Relaxed structures: P63/mmc V2AlC(0001) on Pm-3m BaSnO3(100)

12 cells of V2AlC(0001) on 5 of BaSnO3(100), with [11-20] along [011]; the film is strained by +1.2% and −2.6% in the plane and +0.4% along its normal. The learned potential PET-MAD placed the film on the substrate, for up to three pairs of terminations. DFT then relaxed up to 6 Å on each side of the interface, with the rest of the substrate held and the rest of the film rigid, and the same atoms of each slab alone.

The interface (24 Al, 25 Ba, 24 C, 75 O, 25 Sn and 48 V atoms), relaxed in r2SCAN+rVV10:
221
Lattice="4.1233 4.1233 0 -12.3698 8.2465 0 0 0 46.08" pbc="T T F"
O -2.065 2.06 6.939
O 2.059 2.06 6.939
O -6.188 6.183 6.939
O -2.065 6.183 6.939
O -6.188 10.307 6.939
Ba -4.122 4.122 7.063
Ba 0.001 4.122 7.063
Ba -12.368 8.245 7.063
Ba -8.245 8.245 7.063
Ba -4.122 8.245 7.063
Sn -2.063 2.059 8.978
O 0 2.06 9
Sn 2.061 2.059 8.978
O -2.061 4.122 9
O 2.062 4.122 9
O -8.246 6.183 9
Sn -6.186 6.183 8.978
O -4.123 6.183 9
Sn -2.063 6.183 8.978
O 0 6.183 9
O -10.308 8.245 9
O -6.184 8.245 9
O -2.061 8.245 9
O -8.247 10.306 9
Sn -6.186 10.306 8.978
O -2.063 2.062 11.049
O 2.061 2.062 11.049
O -6.186 6.185 11.049
O -2.063 6.185 11.049
O -6.186 10.309 11.049
Ba -4.126 4.12 11.078
Ba -0.003 4.12 11.078
Ba 4.121 4.12 11.078
Ba -8.249 8.244 11.078
Ba -4.126 8.244 11.078
Sn -2.062 2.062 13.112
O 0 2.062 13.112
Sn 2.062 2.062 13.112
O -6.185 4.123 13.112
O -2.062 4.123 13.112
O 2.062 4.123 13.112
O -8.247 6.185 13.112
Sn -6.185 6.185 13.112
O -4.123 6.185 13.112
Sn -2.062 6.185 13.112
O 0 6.185 13.112
O -10.308 8.246 13.112
O -6.185 8.246 13.112
O -8.246 10.308 13.112
Sn -6.185 10.308 13.112
Ba 0 0 15.174
O -2.062 2.062 15.174
O 2.062 2.062 15.174
Ba -4.123 4.123 15.174
Ba 0 4.123 15.174
O -6.185 6.185 15.174
O -2.062 6.185 15.174
Ba -8.246 8.246 15.174
Ba -4.123 8.246 15.174
O -6.185 10.308 15.174
Sn -2.062 2.062 17.236
O 0 2.062 17.236
Sn 2.062 2.062 17.236
O -6.185 4.123 17.236
O -2.062 4.123 17.236
O 2.062 4.123 17.236
O -8.247 6.185 17.236
Sn -6.185 6.185 17.236
O -4.123 6.185 17.236
Sn -2.062 6.185 17.236
O 0 6.185 17.236
O -10.308 8.246 17.236
O -6.185 8.246 17.236
O -8.246 10.308 17.236
Sn -6.185 10.308 17.236
Ba 0 0 19.297
O -2.062 2.062 19.297
O 2.062 2.062 19.297
Ba -4.123 4.123 19.297
Ba 0 4.123 19.297
O -6.185 6.185 19.297
O -2.062 6.185 19.297
Ba -8.246 8.246 19.297
Ba -4.123 8.246 19.297
O -6.185 10.308 19.297
O -8.271 6.19 21.337
Sn -2.066 6.189 21.343
Sn -2.034 2.032 21.356
O 0.027 2.075 21.37
O -6.198 4.14 21.361
O -2.073 4.111 21.411
O 2.075 4.099 21.376
O 0.019 6.134 21.356
Sn -6.229 6.197 21.373
O -4.158 6.187 21.425
O -10.313 8.241 21.42
O -6.206 8.255 21.437
Sn -10.287 10.296 21.356
O -8.223 10.33 21.427
Sn -6.18 10.316 21.369
Ba -4.155 4.119 23.249
Ba 0.003 4.116 23.301
O -1.913 1.938 23.424
O -1.975 6.258 23.382
Ba -12.327 8.229 23.412
Ba -4.157 8.227 23.357
O -6.446 6.184 23.494
Ba -8.233 8.283 23.458
O -10.279 10.285 23.451
O -6.139 10.337 23.544
O -4.283 6.017 24.992
Sn -6.173 6.068 25.624
Sn -2.34 6.279 25.571
Sn -10.262 10.295 25.646
Sn -2.398 2.289 25.687
Sn -6.023 10.397 25.688
O -2.792 8.34 25.848
O -7.909 7.119 25.874
O -10.552 8.262 25.876
O -8.215 10.229 25.938
O -0.519 2.253 26.864
O 1.724 4.521 26.88
O -5.735 7.798 26.932
O -2.502 4.293 27.145
O -0.339 6.482 27.16
V -7.528 7.334 27.923
V -10.341 8.16 28.025
V -8.307 10.172 27.993
V -0.826 0.674 28.12
V 1.232 2.73 28.107
V -6.829 4.581 28.106
V -5.486 9.376 28.101
V -4.82 6.713 28.209
V -4.068 3.919 28.281
V -2.002 5.936 28.301
V -1.38 3.289 28.37
V 0.677 5.357 28.369
C -9.196 6.973 29.098
C -7.13 9.007 29.104
C -9.864 9.717 29.139
C -7.812 11.772 29.074
C -6.431 6.234 29.217
C -1.627 7.627 29.337
C -4.313 8.322 29.26
C -0.201 2.104 29.427
C 1.862 4.168 29.424
C -3.66 5.562 29.38
C -2.962 2.806 29.462
C -0.893 4.859 29.469
V -8.038 5.831 30.303
V -8.684 8.531 30.27
V -6.651 10.608 30.273
V -5.291 5.116 30.419
V -3.218 7.178 30.423
V -5.973 7.859 30.35
V -11.392 9.175 30.371
V -9.327 11.238 30.367
V -1.801 1.643 30.516
V 0.264 3.703 30.514
V -2.536 4.434 30.529
V -0.476 6.504 30.517
Al -0.658 0.495 32.583
Al 1.403 2.557 32.583
Al -1.346 3.244 32.583
Al -4.095 3.932 32.583
Al -6.843 4.619 32.583
Al 0.716 5.306 32.583
Al -2.033 5.993 32.583
Al -4.782 6.68 32.583
Al -7.531 7.368 32.583
Al -10.28 8.055 32.583
Al -5.469 9.429 32.583
Al -8.218 10.116 32.583
V 0.934 0.969 34.738
V -1.815 1.656 34.738
V 2.996 3.03 34.738
V 0.247 3.717 34.738
V -2.502 4.405 34.738
V -5.251 5.092 34.738
V -8 5.779 34.738
V -0.44 6.466 34.738
V -3.189 7.154 34.738
V -5.938 7.841 34.738
V -8.687 8.528 34.738
V -6.625 10.59 34.738
C -0.215 2.119 35.878
C -2.964 2.806 35.878
C 1.847 4.181 35.878
C -0.902 4.868 35.878
C -3.651 5.555 35.878
C -6.4 6.242 35.878
C -9.149 6.93 35.878
C -1.59 7.617 35.878
C -4.338 8.304 35.878
C -7.087 8.991 35.878
C -9.836 9.678 35.878
C -7.774 11.74 35.878
V -0.676 0.518 37.008
V 1.385 2.58 37.008
V -1.364 3.267 37.008
V -4.112 3.954 37.008
V -6.861 4.642 37.008
V 0.698 5.329 37.008
V -2.051 6.016 37.008
V -4.8 6.703 37.008
V -7.549 7.39 37.008
V -10.297 8.078 37.008
V -5.487 9.452 37.008
V -8.236 10.139 37.008
Al 0.921 0.987 39.216
Al -1.828 1.674 39.216
Al 2.983 3.048 39.216
Al 0.234 3.735 39.216
Al -2.515 4.423 39.216
Al -5.263 5.11 39.216
Al -8.012 5.797 39.216
Al -0.453 6.484 39.216
Al -3.202 7.171 39.216
Al -5.951 7.859 39.216
Al -8.7 8.546 39.216
Al -6.638 10.607 39.216

The strained slab of P63/mmc V2AlC(0001) alone (24 Al, 24 C and 48 V atoms), relaxed in r2SCAN+rVV10:
96
Lattice="4.1233 4.1233 0 -12.3698 8.2465 0 0 0 25.6" pbc="T T F"
V -0.685 0.5 7.293
V 1.377 2.561 7.293
V -1.371 3.248 7.292
V -4.12 3.936 7.292
V -6.869 4.623 7.292
V 0.69 5.31 7.292
V -2.059 5.997 7.292
V -4.808 6.684 7.292
V -7.556 7.372 7.293
V -10.305 8.059 7.293
V -5.495 9.433 7.292
V -8.244 10.12 7.293
C -0.216 2.091 8.349
C -2.965 2.778 8.349
C 1.846 4.152 8.349
C -0.903 4.84 8.349
C -3.652 5.527 8.349
C -6.401 6.214 8.349
C -9.149 6.901 8.349
C -1.59 7.588 8.349
C -4.339 8.276 8.349
C -7.088 8.963 8.349
C -9.837 9.65 8.349
C -7.775 11.712 8.349
V 0.936 0.937 9.507
V -1.812 1.624 9.507
V 2.998 2.999 9.507
V 0.249 3.686 9.507
V -2.5 4.373 9.507
V -5.248 5.06 9.507
V -7.998 5.748 9.507
V -0.438 6.435 9.507
V -3.187 7.122 9.507
V -5.936 7.809 9.507
V -8.685 8.496 9.507
V -6.623 10.558 9.507
Al -0.65 0.461 11.675
Al 1.412 2.522 11.675
Al -1.337 3.21 11.675
Al -4.086 3.897 11.675
Al -6.835 4.584 11.675
Al 0.724 5.271 11.675
Al -2.024 5.958 11.675
Al -4.773 6.646 11.675
Al -7.522 7.333 11.675
Al -10.271 8.02 11.675
Al -5.461 9.395 11.675
Al -8.209 10.082 11.675
V -1.806 1.621 13.829
V 0.256 3.683 13.829
V -2.493 4.37 13.829
V -5.242 5.057 13.829
V -7.991 5.744 13.829
V -0.432 6.432 13.829
V -3.181 7.119 13.829
V -5.929 7.806 13.829
V -8.678 8.493 13.829
V -11.427 9.181 13.829
V -6.617 10.555 13.829
V -9.365 11.242 13.829
C -0.207 2.084 14.97
C -2.955 2.772 14.97
C 1.855 4.146 14.97
C -0.894 4.833 14.97
C -3.643 5.521 14.97
C -6.391 6.208 14.97
C -9.14 6.895 14.97
C -1.581 7.582 14.97
C -4.33 8.269 14.97
C -7.079 8.957 14.97
C -9.828 9.644 14.97
C -7.766 11.705 14.97
V -0.668 0.484 16.099
V 1.394 2.545 16.099
V -1.355 3.232 16.099
V -4.104 3.92 16.099
V -6.853 4.607 16.099
V 0.706 5.294 16.099
V -2.042 5.981 16.099
V -4.791 6.668 16.099
V -7.54 7.356 16.099
V -10.289 8.043 16.099
V -5.478 9.417 16.099
V -8.227 10.105 16.099
Al 0.93 0.952 18.308
Al -1.819 1.639 18.308
Al 2.991 3.013 18.308
Al 0.243 3.701 18.308
Al -2.506 4.388 18.308
Al -5.255 5.075 18.308
Al -8.004 5.762 18.308
Al -0.445 6.45 18.308
Al -3.193 7.137 18.308
Al -5.942 7.824 18.308
Al -8.691 8.511 18.308
Al -6.63 10.573 18.308
